Relaxed structures: amorphous Hf85Lu9Sr6 oxynitride with 50% N

A learned potential made each cell by melting and quenching, and DFT then relaxed it at 0 K.

A cell of the glass, with its volume free (Hf34Lu4N30O31Sr2), relaxed in r2SCAN+rVV10:
101
Lattice="11.1369 0 0 0 11.1369 0 0 0 11.1369" pbc="T T T"
Lu 7.065 4.671 0.317
Hf 1.357 2.073 0.546
Sr 9.264 7.46 0.481
O 6.044 0.147 0.708
N 3.351 5.607 0.718
Hf 3.967 11.068 0.733
Hf 10.749 10.658 0.797
O 8.644 10.693 1.013
O 1.814 0.005 1.139
O 0.227 6.365 1.136
O 4.179 9.056 1.088
O 3.583 2.01 1.177
Hf 10.466 4.42 1.558
N 5.58 4.045 2.134
O 7.968 5.614 2.081
O 8.985 3.055 2.186
N 0.574 2.88 2.396
Hf 7.227 11.079 2.484
Hf 3.905 5.364 2.678
N 10.882 11.08 2.822
O 5.091 6.999 2.868
Hf 4.625 2.258 2.989
N 4.128 11.063 3.04
Hf 0.542 6.988 3.144
Hf 4.326 8.915 3.14
O 6.451 9.347 3.053
N 6.683 1.804 3.154
Hf 7.399 3.815 3.187
Lu 7.31 7.362 3.156
Hf 1.763 10.889 3.299
Hf 10.125 1.764 3.397
N 2.182 8.863 3.417
N 10.64 5.237 3.495
N 9.535 8.063 3.471
N 2.153 5.932 3.559
N 3.319 3.632 3.857
Hf 1.204 4.123 4.065
N 8.581 0.301 4.169
Hf 9.941 9.884 4.431
O 2.429 1.116 4.697
O 7.599 6.333 4.941
N 5.012 1.952 5.173
N 10.864 2.33 5.234
N 7.732 3.525 5.2
O 4.262 8.965 5.171
N 0.7 10.297 5.24
Hf 4.295 0.051 5.287
Hf 7.061 1.441 5.268
Hf 9.502 7.101 5.43
N 0.426 7.447 5.491
Hf 2.092 8.77 5.535
Hf 3.61 3.218 5.862
O 1.688 4.439 6.115
N 6.21 10.723 6.088
N 9.115 8.978 6.237
Hf 1.022 0.925 6.271
Hf 9.418 3.217 6.494
Hf 6.8 5.215 6.473
O 4.843 4.647 6.619
O 9.879 5.409 6.653
Hf 1.085 6.138 6.913
N 2.794 7.313 7.008
N 3.105 10.562 6.953
N 8.331 1.419 7.136
N 2.374 2.236 7.238
Hf 7.949 10.378 7.179
Lu 4.852 9.074 7.33
N 6.108 6.918 7.368
O 0.171 0.255 7.985
N 7.779 4.259 8.01
Hf 4.122 6.157 7.953
O 5.163 1.723 8.07
N 10.503 3.16 8.362
Hf 3.442 0.874 8.5
Sr 10.955 8.945 8.583
O 6.641 9.592 8.616
Hf 6.869 2.508 8.667
Hf 1.509 3.449 8.668
Hf 9.612 5.123 8.912
N 0.351 6.015 8.869
Hf 9.914 1.244 9.057
N 2.958 4.926 9.121
O 8.999 10.421 9.067
O 8.747 6.999 9.169
Hf 6.835 7.541 9.233
O 4.622 7.805 9.197
O 7.935 1.434 9.939
N 2.49 2.168 9.919
O 4.05 10.745 9.937
O 5.938 3.367 10.222
O 2.35 7.749 10.486
Hf 7.392 10.545 10.469
Hf 1.517 5.997 10.646
O 6.027 6.275 10.642
Lu 3.969 3.692 10.815
N 10.833 1.217 10.878
O 9.216 4.815 10.91
O 10.842 9.014 10.948
O 7.205 8.641 10.998
O 0.818 4.003 11.078
Hf 4.17 7.403 11.123

A cell of the glass, with its volume free (Hf35Lu3N31O31Sr3), relaxed in r2SCAN+rVV10:
103
Lattice="11.0632 0 0 0 11.0632 0 0 0 11.0632" pbc="T T T"
O 5.71 2.711 0.04
Hf 9.422 3.933 0.031
N 7.796 7.535 0.02
O 0.246 9.455 0.043
Hf 7.172 1.219 0.319
Hf 9.415 9.006 0.341
O 8.777 10.89 0.524
O 0.421 1.252 0.58
Hf 2.096 9.262 0.715
O 4.33 8.35 0.846
Hf 1.11 3.033 1.055
O 2.151 4.942 1.163
Lu 3.902 1.16 1.436
N 5.904 0.104 1.568
Lu 6.069 4.085 1.713
O 8.315 4.994 1.669
Hf 3.607 6.394 1.682
O 5.908 6.367 1.77
O 1.894 7.636 1.842
N 10.454 3.465 1.905
Lu 9.915 1.132 1.988
N 7.829 2.224 2.012
Hf 7.896 7.02 2.097
N 9.654 8.133 2.201
O 3.11 10.301 2.157
Hf 5.157 9.507 2.438
Sr 0.24 5.934 2.624
N 2.287 2.213 2.731
O 5.031 2.497 2.708
O 0.327 10.7 2.824
O 6.893 8.646 2.861
O 4.25 4.9 2.96
Hf 8.746 3.613 3.423
O 4.143 7.506 3.381
Hf 6.535 1.077 3.544
O 6.753 4.461 3.865
Hf 9.926 9.599 3.868
Hf 1.231 0.998 4.039
Hf 3.534 3.275 4.03
N 8.344 10.815 4.095
N 10.508 2.127 4.232
Hf 5.455 6.171 4.245
Sr 2.306 8.746 4.18
N 5.484 10.401 4.259
O 1.863 4.85 4.418
O 7.396 6.845 4.355
N 9.871 5.037 4.576
N 7.774 2.294 4.863
Hf 7.089 9.028 5.014
N 4.963 2.013 5.12
O 2.636 10.932 5.083
N 9.252 8.328 5.245
O 2.009 2.439 5.533
Hf 0.079 3.715 5.515
O 5.384 7.808 5.517
N 10.986 10.601 5.565
Hf 9.301 1.168 5.69
Hf 6.317 3.417 5.746
N 4.577 4.872 5.777
Hf 8.826 6.323 5.784
Hf 4.499 0.195 5.913
Hf 2.537 5.741 6.133
O 1.641 7.485 6.127
O 7.484 5.107 6.766
O 6.104 10.318 6.799
N 9.743 2.951 6.928
Hf 1.547 10.776 6.933
Hf 9.912 9.049 7.096
N 1.247 4.527 7.16
N 7.472 8.299 7.265
N 3.479 9.505 7.343
Hf 5.137 8.149 7.437
O 8.869 10.995 7.41
Hf 2.311 2.655 7.582
N 9.899 6.89 7.557
N 3.746 1.121 7.733
N 3.72 6.644 7.753
O 0.94 1.323 7.948
N 6.194 3.168 7.897
Hf 5.052 5.062 7.982
N 0.589 9.481 8.079
Hf 2.036 8.044 8.238
Hf 8.267 3.465 8.279
Hf 7.324 10.131 8.385
Hf 10.961 5.329 8.592
N 3.58 3.823 8.851
O 6.214 6.505 8.875
Hf 8.235 7.057 8.888
Hf 4.068 10.525 9.209
Hf 4.863 2.229 9.299
O 8.985 9.084 9.252
N 8.941 5.095 9.424
N 1.262 6.548 9.433
O 5.596 9.002 9.371
O 6.188 0.461 9.457
Sr 10.536 0.549 9.598
O 2.792 9.08 9.92
N 8.588 2.388 10.075
Hf 2.46 5.091 10.156
N 0.434 3.975 10.269
N 3.488 0.937 10.433
N 4.277 5.833 10.843
Hf 5.678 7.332 10.767

A cell of the glass, with its volume free (Hf33Lu4N30O29Sr2), relaxed in r2SCAN+rVV10:
98
Lattice="10.8787 0 0 0 10.8787 0 0 0 10.8787" pbc="T T T"
O 3.437 2.518 0.06
N 6.109 10.386 0.105
O 6.917 5.145 0.215
N 9.775 5.669 0.293
Lu 1.116 9.659 0.278
Hf 7.507 1.342 0.436
N 0.696 3.479 0.407
N 7.493 7.887 0.414
Hf 4.554 0.918 0.515
O 2.997 5.543 0.567
Hf 0.935 5.567 1.047
Hf 2.054 2.413 1.581
Hf 8.202 6.392 1.636
Hf 3.354 7.491 1.739
O 5.891 1.801 1.801
Hf 9.723 3.284 1.759
Sr 4.981 4.266 1.778
Hf 6.394 9.02 1.786
O 3.199 0.717 2.04
O 10.638 9.742 1.988
O 2.198 9.148 2.107
N 8.442 1.754 2.297
O 0.3 1.751 2.445
O 8.384 4.622 2.638
N 1.583 6.666 2.62
N 4.625 8.848 2.924
O 9.615 7.111 3.044
N 7.699 10.082 2.976
Hf 9.59 0.189 3.091
N 2.742 3.496 3.134
O 0.029 4.488 3.136
N 6.856 7.235 3.102
O 4.16 6.204 3.162
Hf 0.546 8.31 3.345
Hf 6.72 1.817 3.731
Hf 3.418 10.336 3.664
N 5.593 3.431 4.152
Hf 8.205 8.413 4.209
Hf 2.395 5.677 4.283
N 4.947 0.772 4.407
Lu 0.853 2.897 4.439
Hf 9.403 5.248 4.383
Hf 5.185 7.535 4.507
O 1.803 9.465 4.621
N 10.057 9.442 4.718
N 10.09 1.328 4.798
Hf 3.85 2.649 4.806
O 8.247 3.612 4.916
O 2.203 1.161 5.006
N 0.907 6.953 5.269
N 6.683 8.71 5.612
O 4.08 9.311 5.566
Hf 0.579 0.011 5.658
N 3.575 6.667 5.72
N 8.781 6.776 5.69
N 2.342 4.14 5.76
O 10.432 4.061 5.818
Hf 5.781 10.562 5.992
N 7.237 1.302 6.134
Lu 6.566 3.941 6.085
Hf 9.213 2.288 6.289
O 6.001 5.959 6.32
Hf 2.49 8.295 6.373
Hf 10.359 7.966 6.464
O 4.64 3.157 6.839
Hf 3.897 5.083 7.068
Hf 7.335 7.299 7.078
N 0.793 9.559 7.22
Hf 0.735 5.011 7.27
N 10.725 1.433 7.477
O 8.916 8.941 7.72
N 5.193 0.106 7.949
O 7.668 3.38 7.972
N 0.276 6.814 7.998
Hf 6.791 1.472 8.298
O 3.205 8.225 8.312
Sr 3.121 1.962 8.542
N 2.396 4.855 8.464
Hf 10.289 10.562 8.488
O 10.253 4.142 8.604
O 6.19 8.32 8.627
O 4.81 5.784 8.826
N 8.091 6.439 8.863
N 8.337 0.565 9.293
Hf 4.54 9.433 9.299
Hf 8.368 4.571 9.615
Hf 2.89 6.528 9.634
Hf 10.647 2.502 9.74
Hf 10.203 7.164 9.741
Lu 7.803 9.344 9.69
O 0.52 0.598 10.025
Hf 6.14 6.732 10.044
O 5.997 2.106 10.087
O 10.056 9.157 10.098
O 3.225 10.616 10.255
N 8.921 2.824 10.742
N 1.221 7.347 10.715
N 4.455 7.772 10.813

A cell of the glass, with its volume free (Hf35Lu3N31O31Sr3), relaxed in r2SCAN+rVV10:
103
Lattice="11.069 0 0 0 11.069 0 0 0 11.069" pbc="T T T"
Hf 6.486 1.771 0.345
N 3.084 5.129 0.418
N 0.71 6.949 0.436
Sr 3.899 8.053 0.397
Hf 2.65 3.01 0.644
O 4.982 0.372 0.693
O 9.084 6.702 0.741
Hf 9.156 10.597 0.724
Hf 7.119 7.419 0.996
Hf 1.256 10.65 0.97
Hf 5.396 4.687 1.306
N 9.563 2.844 1.717
O 7.711 0.537 1.764
N 1.739 1.428 1.781
O 4.396 2.788 1.779
O 7.026 3.231 1.797
O 8.257 8.967 1.766
N 10.707 9.731 1.861
Hf 1.678 5.766 1.951
Hf 10.41 7.65 2.1
O 5.619 8.236 2.22
N 6.873 5.853 2.285
Hf 8.722 4.812 2.524
N 10.91 4.953 2.486
N 2.732 9.865 2.513
Hf 3.647 0.603 2.576
O 2.138 3.848 2.604
Hf 0.31 2.89 2.902
O 4.27 5.527 2.922
Lu 6.765 9.921 2.974
O 5.546 0.507 3.221
Hf 8.096 1.986 3.282
N 1.092 7.193 3.4
N 9.333 6.671 3.623
O 10.059 1.551 3.868
Lu 3.838 3.546 3.895
Hf 5.569 6.856 3.855
Hf 2.472 8.575 4.157
O 6.015 2.933 4.347
N 8.618 3.763 4.378
Sr 10.611 10.344 4.465
N 3.482 1.292 4.595
Hf 11.024 5.646 4.553
O 7.038 8.481 4.576
N 7.769 0.402 4.782
N 0.592 3.676 4.913
N 4.149 7.844 4.992
Hf 5.503 1.088 5.164
Hf 8.351 7.008 5.328
N 6.566 5.875 5.402
O 0.511 1.002 5.724
O 3.682 4.452 5.722
Hf 6.972 3.949 5.825
Hf 10.174 2.437 5.867
N 1.936 9.489 5.909
O 5.573 10.328 5.93
O 1.307 6.236 6.085
N 9.411 8.697 6.144
Hf 7.623 9.902 6.06
Hf 2.331 0.551 6.222
N 9.744 5.902 6.374
Hf 1.912 4.206 6.617
Hf 4.243 9.061 6.753
O 6.002 2.122 6.892
Hf 11.027 7.524 7.021
Sr 4.522 6.154 7.134
O 8.447 3.318 7.156
N 2.764 2.31 7.279
O 9.562 1.129 7.506
O 6.015 8.242 7.527
N 0.172 3.341 7.623
O 5.953 4.422 7.898
N 3.603 10.689 7.904
Hf 9.864 4.696 8.069
N 7.782 10.484 8.076
O 0.938 0.245 8.214
O 3.175 7.954 8.225
Hf 7.597 1.466 8.251
Hf 4.388 3.003 8.396
N 2.954 4.632 8.491
N 11.046 8.835 8.683
Hf 1.98 9.507 8.67
N 0.053 6.169 8.778
Hf 10.048 10.703 8.806
Hf 1.386 2.116 8.864
Hf 7.244 8.716 9.024
O 8.245 6.927 9.209
O 5.758 1.381 9.328
Lu 7.006 5.066 9.581
O 8.936 4.126 9.837
Hf 4.141 0.204 9.892
Hf 1.695 5.314 9.918
N 3.22 2.004 9.959
Hf 10.253 7.418 10.099
O 9.007 9.335 10.221
N 8.227 1.367 10.276
N 0.845 3.48 10.525
N 2.581 9.996 10.536
O 5.815 3.583 10.607
O 6.149 8.843 10.612
N 10.78 0.517 10.675
Hf 9.923 2.6 10.867
O 5.813 6.209 10.96

A cell of the glass, with its volume free (Hf34Lu4N30O31Sr2), relaxed in r2SCAN+rVV10:
101
Lattice="11.011 0 0 0 11.011 0 0 0 11.011" pbc="T T T"
N 9.077 9.788 0.071
N 10.199 4.37 0.156
N 4.713 2.153 0.407
O 1.139 7.48 0.392
O 3.768 8.035 0.395
N 10.308 1.345 0.515
N 8.923 6.961 0.725
O 4.825 4.751 0.885
Hf 7.338 8.715 0.877
O 0.763 10.059 0.859
Sr 2.106 5.365 0.979
Lu 4.829 0.145 1.056
N 7.672 4.388 1.086
Hf 1.47 0.916 1.23
Hf 8.821 2.609 1.321
N 6.079 7.2 1.353
Hf 9.614 5.493 2.039
Hf 9.892 10.583 1.974
O 3.126 1.038 2.337
Hf 4.25 2.901 2.365
Hf 6.52 5.527 2.413
Hf 4.433 7.995 2.403
O 8.256 9.458 2.553
N 5.554 9.76 2.636
N 8.569 1.115 2.803
O 10.261 3.589 2.92
N 0.212 6.211 3.02
O 2.786 9.297 2.952
O 0.316 0.816 3.127
N 3.029 6.567 3.158
N 5.511 1.48 3.302
O 10.84 9.293 3.324
O 8.218 5.862 3.442
Hf 1.421 7.848 3.511
N 2.623 3.611 3.616
N 5.414 4.238 3.566
Hf 7.012 10.896 3.616
O 5.542 7.014 3.914
Lu 3.942 10.785 3.987
Hf 0.781 4.582 4.184
Hf 9.831 2.045 4.315
Sr 9.217 7.76 4.532
Hf 3.916 5.379 4.57
Hf 6.219 2.774 4.832
O 8.269 3.28 4.845
Hf 0.692 10.486 4.908
O 7.365 9.355 4.993
N 2.45 0.636 5.257
N 1.088 8.38 5.47
Hf 2.657 2.71 5.605
N 0.354 2.883 5.619
O 10.245 5.418 5.581
N 9.908 0.438 5.677
N 6.688 0.862 5.725
Hf 5.765 7.94 5.675
O 4.273 9.419 5.791
N 2.098 5.024 5.898
N 4.587 3.277 6.112
Hf 8.432 4.791 6.311
N 4.652 6.325 6.325
N 7.369 6.508 6.471
Hf 8.187 10.533 6.487
O 6.98 3.526 7.031
N 9.263 8.834 7.049
N 0.973 10.486 7.133
Hf 3.054 10.632 7.128
Hf 0.335 1.466 7.235
Hf 0.436 4.931 7.165
Hf 0.214 8.59 7.422
O 6.497 9.057 7.41
Lu 2.98 6.975 7.475
Hf 5.321 4.715 7.632
O 2.412 1.636 7.715
Hf 6.12 1.635 7.653
O 0.898 6.674 7.977
Hf 7.923 7.666 8.031
O 9.341 4.802 8.104
O 7.617 0.37 8.302
O 0.729 3.38 8.35
N 4.644 0.383 8.363
N 3.414 8.897 8.659
O 10.149 1.4 8.816
N 5.062 3.043 8.916
O 3.932 5.703 8.887
Hf 5.37 9.569 9.017
O 9.472 7.141 9.249
O 0.554 9.051 9.373
O 6.722 5.169 9.464
Hf 3.526 1.872 9.672
O 6.646 7.917 9.703
Hf 8.787 0.522 10.025
Hf 0.068 2.824 10.18
Hf 8.711 5.42 10.187
Lu 5.141 6.518 10.504
Hf 2.222 9.064 10.544
Hf 6.132 3.418 10.723
N 7.636 1.981 10.757
Hf 10.344 8.176 10.793
O 6.206 10.159 10.792
O 2.998 10.995 10.815
N 1.893 2.543 10.952

A cell of the glass, with its volume free (Hf33Lu4N30O29Sr2), relaxed in r2SCAN+rVV10:
98
Lattice="10.9235 0 0 0 10.9235 0 0 0 10.9235" pbc="T T T"
N 7.673 10.911 0.142
N 7.979 6.447 0.191
N 0.058 6.048 0.32
O 5.191 1.647 0.677
O 2.855 8.714 0.671
Hf 7.603 8.892 0.672
O 5.662 4.389 0.788
Hf 1.244 4.478 0.896
O 2.285 2.592 1.152
Hf 9.395 0.556 1.275
O 0.66 0.55 1.476
Hf 9.333 5.575 1.62
Lu 6.15 6.301 1.609
O 2.517 6.003 1.685
Lu 6.715 2.735 1.999
Sr 0.63 8.919 1.958
O 10.593 3.961 2.168
Sr 4.738 9.748 2.231
N 8.691 1.833 2.618
O 7.644 4.84 2.639
N 6.85 8.169 2.563
N 9.11 9.977 2.664
Hf 1.929 1.462 2.916
N 10.012 6.933 2.88
O 6.037 0.48 3.283
O 2.503 10.57 3.35
O 5.177 5.73 3.399
Hf 3.188 6.414 3.554
Hf 8.557 8.179 3.648
O 3.486 2.42 3.836
Hf 9.912 3.009 3.939
O 1.607 7.833 3.854
Hf 7.939 0.379 4.022
N 4.179 8.257 4.123
N 6.625 2.837 4.358
N 0.836 2.151 4.482
Hf 0.166 6.325 4.536
N 1.962 5.167 4.555
Hf 6.772 4.838 4.664
Hf 5.083 1.586 4.821
O 7.639 6.715 4.903
Hf 2.696 9.292 5.029
N 9.747 4.725 5.081
Hf 5.801 7.58 5.113
O 7.742 9.38 5.197
N 9.258 1.425 5.277
O 10.136 7.847 5.411
Hf 2.492 3.421 5.487
O 6.714 0.706 5.928
N 5.114 5.775 5.871
O 4.239 10.708 5.862
Hf 0.127 1.223 6.366
N 4.249 2.531 6.505
O 1.749 10.816 6.489
Hf 7.904 2.218 6.648
N 2.222 8.044 6.571
Hf 8.956 8.687 6.741
N 7.27 4.188 6.791
N 1.522 2.514 7.12
Hf 9.213 5.092 7.108
N 5.433 8.238 7.064
Hf 5.82 10.279 7.137
O 3.046 4.858 7.307
Hf 3.726 6.88 7.349
O 9.787 2.859 7.446
Hf 5.222 4.272 7.377
N 10.28 10.049 7.541
Hf 3.125 1.096 7.704
O 0.164 5.42 7.901
N 8.544 7.004 7.901
Hf 1.316 9.19 8.036
O 7.514 9.534 8.06
N 7.912 1.37 8.534
Hf 1.543 4.137 8.535
N 5.5 5.888 8.745
N 4.921 0.137 8.763
Hf 6.564 7.596 8.775
N 3.208 7.895 9.059
O 5.575 3.095 9.172
O 8.986 4.685 9.229
Hf 9.024 10.472 9.236
O 2.778 2.328 9.34
N 2.156 10.672 9.308
O 0.617 7.82 9.356
Hf 9.353 2.679 9.491
Hf 9.723 6.867 9.734
Hf 6.347 1.219 9.961
Lu 6.952 4.678 9.969
Hf 3.912 9.446 9.984
N 10.263 0.922 10.159
O 0.418 3.268 10.163
N 2.535 5.017 10.175
N 9.263 8.778 10.388
Hf 1.308 1.267 10.503
N 5.822 8.586 10.547
Hf 2.081 6.987 10.573
Lu 4.054 3.364 10.773
O 7.863 2.824 10.903
